Relaxed structures: Fm-3m SrF2(111) on I4/mcm BaTe2(112)

10 cells of SrF2(111) on 2 of BaTe2(112), with [1-21] along [11-1]; the film is strained by −0.1% and −4.1% in the plane and +2.1% along its normal. The learned potential PET-MAD placed the film on the substrate, for up to three pairs of terminations. DFT then relaxed up to 6 Å on each side of the interface, with the rest of the substrate held and the rest of the film rigid, and the same atoms of each slab alone.

The interface (28 Ba, 120 F, 60 Sr and 56 Te atoms), relaxed in r2SCAN+rVV10:
264
Lattice="6.7786 0 0 0 20.3824 0 0 0 56" pbc="T T F"
Te 5.68 7.645 6.649
Te 5.68 17.836 6.649
Te 4.517 1.152 7.572
Te 4.516 3.946 7.572
Te 4.517 11.343 7.572
Te 4.516 14.137 7.572
Ba 1.087 5.148 7.717
Ba 1.089 10.141 7.719
Ba 1.087 15.339 7.717
Ba 1.089 20.332 7.719
Te 3.592 7.648 8.474
Te 3.592 17.839 8.474
Te 1.753 2.55 10.025
Te 1.753 12.741 10.025
Ba 4.125 0.016 10.965
Ba 4.123 5.083 10.964
Te 0.747 6.253 10.989
Te 0.749 9.028 10.99
Ba 4.125 10.207 10.965
Ba 4.123 15.274 10.964
Te 0.747 16.444 10.989
Te 0.749 19.22 10.99
Te 6.461 2.548 11.897
Te 6.461 12.739 11.897
Te 4.729 7.643 13.416
Te 4.729 17.835 13.416
Ba 0.291 0 14.337
Te 3.68 1.152 14.337
Te 3.68 3.944 14.337
Ba 0.291 5.096 14.337
Ba 0.291 10.191 14.337
Te 3.68 11.343 14.337
Te 3.68 14.135 14.337
Ba 0.291 15.287 14.337
Te 2.631 7.643 15.257
Te 2.631 17.835 15.257
Te 0.899 2.548 16.777
Te 0.899 12.739 16.777
Ba 3.239 0 17.697
Ba 3.239 5.096 17.697
Te 6.628 6.247 17.697
Te 6.628 9.04 17.697
Ba 3.239 10.191 17.697
Ba 3.239 15.287 17.697
Te 6.628 16.439 17.697
Te 6.628 19.231 17.697
Te 5.579 2.548 18.618
Te 5.579 12.739 18.618
Te 3.847 7.643 20.137
Te 3.847 17.835 20.137
Ba 6.187 0 21.058
Te 2.798 1.152 21.058
Te 2.798 3.944 21.058
Ba 6.187 5.096 21.058
Ba 6.187 10.191 21.058
Te 2.798 11.343 21.058
Te 2.798 14.135 21.058
Ba 6.187 15.287 21.058
Te 1.748 7.643 21.978
Te 1.748 17.835 21.978
Te 0.017 2.548 23.497
Te 0.017 12.739 23.497
Ba 2.311 5.09 24.405
Te 5.715 6.211 24.366
Te 5.736 9 24.367
Ba 2.358 10.22 24.406
Te 5.814 16.457 24.405
Ba 2.417 15.3 24.464
Te 5.752 19.245 24.454
Ba 2.351 20.332 24.475
Te 4.648 2.477 25.291
Te 4.739 12.742 25.377
Te 3.033 7.719 26.744
Te 3.15 17.763 26.949
Te 1.567 4.032 27.725
Ba 5.059 5.014 27.697
Ba 5.435 10.169 27.689
Ba 5.566 15.219 27.731
Te 1.947 1.263 27.789
Ba 5.368 0.131 27.905
Te 2.003 11.26 27.902
Te 2.157 14.066 27.986
Te 0.7 7.426 28.178
Te 0.849 17.963 28.467
F 5.512 19.118 30.129
F 5.602 5.742 30.156
F 5.841 1.975 30.253
F 5.892 10.298 30.327
F 5.939 14.411 30.293
F 2.733 4.136 30.843
F 2.77 8.252 30.843
F 2.796 16.341 30.84
F 2.691 0.07 30.874
F 2.772 12.3 30.968
Sr 0.373 4.092 31.257
Sr 0.445 12.31 31.301
Sr 0.373 0.093 31.401
Sr 0.446 8.276 31.399
Sr 0.498 16.311 31.435
Sr 3.749 2.089 31.532
Sr 3.808 14.333 31.53
Sr 3.706 18.442 31.524
Sr 3.71 6.163 31.567
Sr 3.782 10.265 31.573
F 1.309 6.171 32.242
F 1.366 2.126 32.295
F 5.011 8.181 32.341
F 1.399 10.282 32.307
F 1.43 14.306 32.32
F 5.042 16.44 32.313
F 1.328 18.398 32.322
F 4.943 0.095 32.444
F 4.984 4.106 32.378
F 5.053 12.307 32.352
F 0.451 0.072 33.98
F 3.79 2.115 33.993
F 0.449 4.15 33.968
F 3.791 6.185 33.988
F 0.461 8.229 33.969
F 3.822 10.255 33.99
F 0.459 12.297 33.973
F 3.828 14.348 33.971
F 0.462 16.349 33.983
F 3.792 18.398 33.981
Sr 1.521 2.114 34.84
Sr 1.515 6.168 34.844
Sr 4.935 0.072 34.87
Sr 4.946 4.132 34.851
Sr 4.948 8.212 34.867
Sr 1.53 10.266 34.855
Sr 4.958 12.304 34.858
Sr 1.54 14.325 34.858
Sr 4.946 16.386 34.852
Sr 1.524 18.419 34.855
F 2.65 0.068 35.728
F 6.04 2.106 35.728
F 2.65 4.144 35.728
F 6.04 6.182 35.728
F 2.65 8.22 35.728
F 6.04 10.259 35.728
F 2.65 12.297 35.728
F 6.04 14.335 35.728
F 2.65 16.373 35.728
F 6.04 18.412 35.728
F 4.955 0.069 37.38
F 1.566 2.107 37.38
F 4.955 4.146 37.38
F 1.566 6.184 37.38
F 4.955 8.222 37.38
F 1.566 10.26 37.38
F 4.955 12.299 37.38
F 1.566 14.337 37.38
F 4.955 16.375 37.38
F 1.566 18.413 37.38
Sr 2.672 0.069 38.256
Sr 6.062 2.107 38.256
Sr 2.672 4.146 38.256
Sr 6.062 6.184 38.256
Sr 2.672 8.222 38.256
Sr 6.062 10.26 38.256
Sr 2.672 12.299 38.256
Sr 6.062 14.337 38.256
Sr 2.672 16.375 38.256
Sr 6.062 18.413 38.256
F 0.391 0.068 39.133
F 3.78 2.106 39.133
F 0.391 4.144 39.133
F 3.78 6.182 39.133
F 0.391 8.22 39.133
F 3.78 10.259 39.133
F 0.391 12.297 39.133
F 3.78 14.335 39.133
F 0.391 16.373 39.133
F 3.78 18.412 39.133
F 2.695 0.069 40.784
F 6.085 2.107 40.784
F 2.695 4.146 40.784
F 6.085 6.184 40.784
F 2.695 8.222 40.784
F 6.085 10.26 40.784
F 2.695 12.299 40.784
F 6.085 14.337 40.784
F 2.695 16.375 40.784
F 6.085 18.413 40.784
Sr 0.413 0.069 41.661
Sr 3.802 2.107 41.661
Sr 0.413 4.146 41.661
Sr 3.802 6.184 41.661
Sr 0.413 8.222 41.661
Sr 3.802 10.26 41.661
Sr 0.413 12.299 41.661
Sr 3.802 14.337 41.661
Sr 0.413 16.375 41.661
Sr 3.802 18.413 41.661
F 4.91 0.068 42.537
F 1.52 2.106 42.537
F 4.91 4.144 42.537
F 1.52 6.182 42.537
F 4.91 8.22 42.537
F 1.52 10.259 42.537
F 4.91 12.297 42.537
F 1.52 14.335 42.537
F 4.91 16.373 42.537
F 1.52 18.412 42.537
F 0.436 0.069 44.188
F 3.825 2.107 44.188
F 0.436 4.146 44.188
F 3.825 6.184 44.188
F 0.436 8.222 44.188
F 3.825 10.26 44.188
F 0.436 12.299 44.188
F 3.825 14.337 44.188
F 0.436 16.375 44.188
F 3.825 18.413 44.188
Sr 4.936 0.069 45.068
Sr 1.546 2.107 45.068
Sr 4.936 4.146 45.068
Sr 1.546 6.184 45.068
Sr 4.936 8.222 45.068
Sr 1.546 10.26 45.068
Sr 4.936 12.299 45.068
Sr 1.546 14.337 45.068
Sr 4.936 16.375 45.068
Sr 1.546 18.413 45.068
F 2.648 0.068 45.95
F 6.037 2.107 45.95
F 2.648 4.145 45.95
F 6.037 6.183 45.95
F 2.648 8.221 45.95
F 6.037 10.259 45.95
F 2.648 12.298 45.95
F 6.037 14.336 45.95
F 2.648 16.374 45.95
F 6.037 18.412 45.95
F 4.961 0.066 47.571
F 1.572 2.104 47.571
F 4.961 4.143 47.571
F 1.572 6.181 47.571
F 4.961 8.219 47.571
F 1.572 10.257 47.571
F 4.961 12.296 47.571
F 1.572 14.334 47.571
F 4.961 16.372 47.571
F 1.572 18.41 47.571
Sr 2.682 0.064 48.457
Sr 6.071 2.102 48.457
Sr 2.682 4.14 48.457
Sr 6.071 6.178 48.457
Sr 2.682 8.217 48.457
Sr 6.071 10.255 48.457
Sr 2.682 12.293 48.457
Sr 6.071 14.331 48.457
Sr 2.682 16.37 48.457
Sr 6.071 18.408 48.457
F 0.406 0.066 49.329
F 3.795 2.104 49.329
F 0.406 4.142 49.329
F 3.795 6.181 49.329
F 0.406 8.219 49.329
F 3.795 10.257 49.329
F 0.406 12.295 49.329
F 3.795 14.334 49.329
F 0.406 16.372 49.329
F 3.795 18.41 49.329

The strained slab of Fm-3m SrF2(111) alone (120 F and 60 Sr atoms), relaxed in r2SCAN+rVV10:
180
Lattice="6.7786 0 0 0 20.3824 0 0 0 32" pbc="T T F"
F 2.686 0.065 6.63
F 6.075 2.104 6.63
F 2.686 4.142 6.63
F 6.075 6.18 6.63
F 2.686 8.218 6.63
F 6.075 10.257 6.63
F 2.686 12.295 6.63
F 6.075 14.333 6.63
F 2.686 16.371 6.63
F 6.075 18.41 6.63
Sr 0.412 0.066 7.502
Sr 3.801 2.104 7.502
Sr 0.412 4.142 7.502
Sr 3.801 6.181 7.502
Sr 0.412 8.219 7.502
Sr 3.801 10.257 7.502
Sr 0.412 12.295 7.502
Sr 3.801 14.333 7.502
Sr 0.412 16.372 7.502
Sr 3.801 18.41 7.502
F 4.911 0.066 8.388
F 1.522 2.104 8.388
F 4.911 4.142 8.388
F 1.522 6.18 8.388
F 4.911 8.219 8.388
F 1.522 10.257 8.388
F 4.911 12.295 8.388
F 1.522 14.333 8.388
F 4.911 16.372 8.388
F 1.522 18.41 8.388
F 0.445 0.067 10.007
F 3.834 2.105 10.007
F 0.445 4.143 10.007
F 3.834 6.182 10.007
F 0.445 8.22 10.007
F 3.834 10.258 10.007
F 0.445 12.296 10.007
F 3.834 14.335 10.007
F 0.445 16.373 10.007
F 3.834 18.411 10.007
Sr 4.94 0.068 10.89
Sr 1.55 2.106 10.89
Sr 4.94 4.144 10.89
Sr 1.55 6.182 10.89
Sr 4.94 8.22 10.89
Sr 1.55 10.259 10.89
Sr 4.94 12.297 10.89
Sr 1.55 14.335 10.89
Sr 4.94 16.373 10.89
Sr 1.55 18.412 10.89
F 2.657 0.068 11.77
F 6.047 2.106 11.77
F 2.657 4.144 11.77
F 6.047 6.182 11.77
F 2.657 8.22 11.77
F 6.047 10.259 11.77
F 2.657 12.297 11.77
F 6.047 14.335 11.77
F 2.657 16.373 11.77
F 6.047 18.412 11.77
F 4.962 0.069 13.421
F 1.573 2.107 13.421
F 4.962 4.146 13.421
F 1.573 6.184 13.421
F 4.962 8.222 13.421
F 1.573 10.26 13.421
F 4.962 12.299 13.421
F 1.573 14.337 13.421
F 4.962 16.375 13.421
F 1.573 18.413 13.421
Sr 2.679 0.069 14.298
Sr 6.069 2.107 14.298
Sr 2.679 4.146 14.298
Sr 6.069 6.184 14.298
Sr 2.679 8.222 14.298
Sr 6.069 10.26 14.298
Sr 2.679 12.299 14.298
Sr 6.069 14.337 14.298
Sr 2.679 16.375 14.298
Sr 6.069 18.413 14.298
F 0.398 0.068 15.174
F 3.787 2.106 15.174
F 0.398 4.144 15.174
F 3.787 6.182 15.174
F 0.398 8.22 15.174
F 3.787 10.259 15.174
F 0.398 12.297 15.174
F 3.787 14.335 15.174
F 0.398 16.373 15.174
F 3.787 18.412 15.174
F 2.703 0.069 16.826
F 6.092 2.107 16.826
F 2.703 4.146 16.826
F 6.092 6.184 16.826
F 2.703 8.222 16.826
F 6.092 10.26 16.826
F 2.703 12.299 16.826
F 6.092 14.337 16.826
F 2.703 16.375 16.826
F 6.092 18.413 16.826
Sr 0.42 0.069 17.702
Sr 3.809 2.107 17.702
Sr 0.42 4.146 17.702
Sr 3.809 6.184 17.702
Sr 0.42 8.222 17.702
Sr 3.809 10.26 17.702
Sr 0.42 12.299 17.702
Sr 3.809 14.337 17.702
Sr 0.42 16.375 17.702
Sr 3.809 18.413 17.702
F 4.917 0.068 18.579
F 1.528 2.106 18.579
F 4.917 4.144 18.579
F 1.528 6.182 18.579
F 4.917 8.22 18.579
F 1.528 10.259 18.579
F 4.917 12.297 18.579
F 1.528 14.335 18.579
F 4.917 16.373 18.579
F 1.528 18.412 18.579
F 0.443 0.069 20.23
F 3.832 2.107 20.23
F 0.443 4.146 20.23
F 3.832 6.184 20.23
F 0.443 8.222 20.23
F 3.832 10.26 20.23
F 0.443 12.299 20.23
F 3.832 14.337 20.23
F 0.443 16.375 20.23
F 3.832 18.413 20.23
Sr 4.943 0.069 21.109
Sr 1.553 2.107 21.109
Sr 4.943 4.146 21.109
Sr 1.553 6.184 21.109
Sr 4.943 8.222 21.109
Sr 1.553 10.26 21.109
Sr 4.943 12.299 21.109
Sr 1.553 14.337 21.109
Sr 4.943 16.375 21.109
Sr 1.553 18.413 21.109
F 2.655 0.068 21.992
F 6.044 2.106 21.992
F 2.655 4.145 21.992
F 6.044 6.183 21.992
F 2.655 8.221 21.992
F 6.044 10.259 21.992
F 2.655 12.298 21.992
F 6.044 14.336 21.992
F 2.655 16.374 21.992
F 6.044 18.412 21.992
F 4.968 0.066 23.613
F 1.579 2.104 23.613
F 4.968 4.142 23.613
F 1.579 6.181 23.613
F 4.968 8.219 23.613
F 1.579 10.257 23.613
F 4.968 12.295 23.613
F 1.579 14.334 23.613
F 4.968 16.372 23.613
F 1.579 18.41 23.613
Sr 2.689 0.064 24.499
Sr 6.078 2.102 24.499
Sr 2.689 4.14 24.499
Sr 6.078 6.178 24.499
Sr 2.689 8.217 24.499
Sr 6.078 10.255 24.499
Sr 2.689 12.293 24.499
Sr 6.078 14.331 24.499
Sr 2.689 16.369 24.499
Sr 6.078 18.408 24.499
F 0.413 0.066 25.37
F 3.802 2.104 25.37
F 0.413 4.142 25.37
F 3.802 6.18 25.37
F 0.413 8.219 25.37
F 3.802 10.257 25.37
F 0.413 12.295 25.37
F 3.802 14.333 25.37
F 0.413 16.372 25.37
F 3.802 18.41 25.37
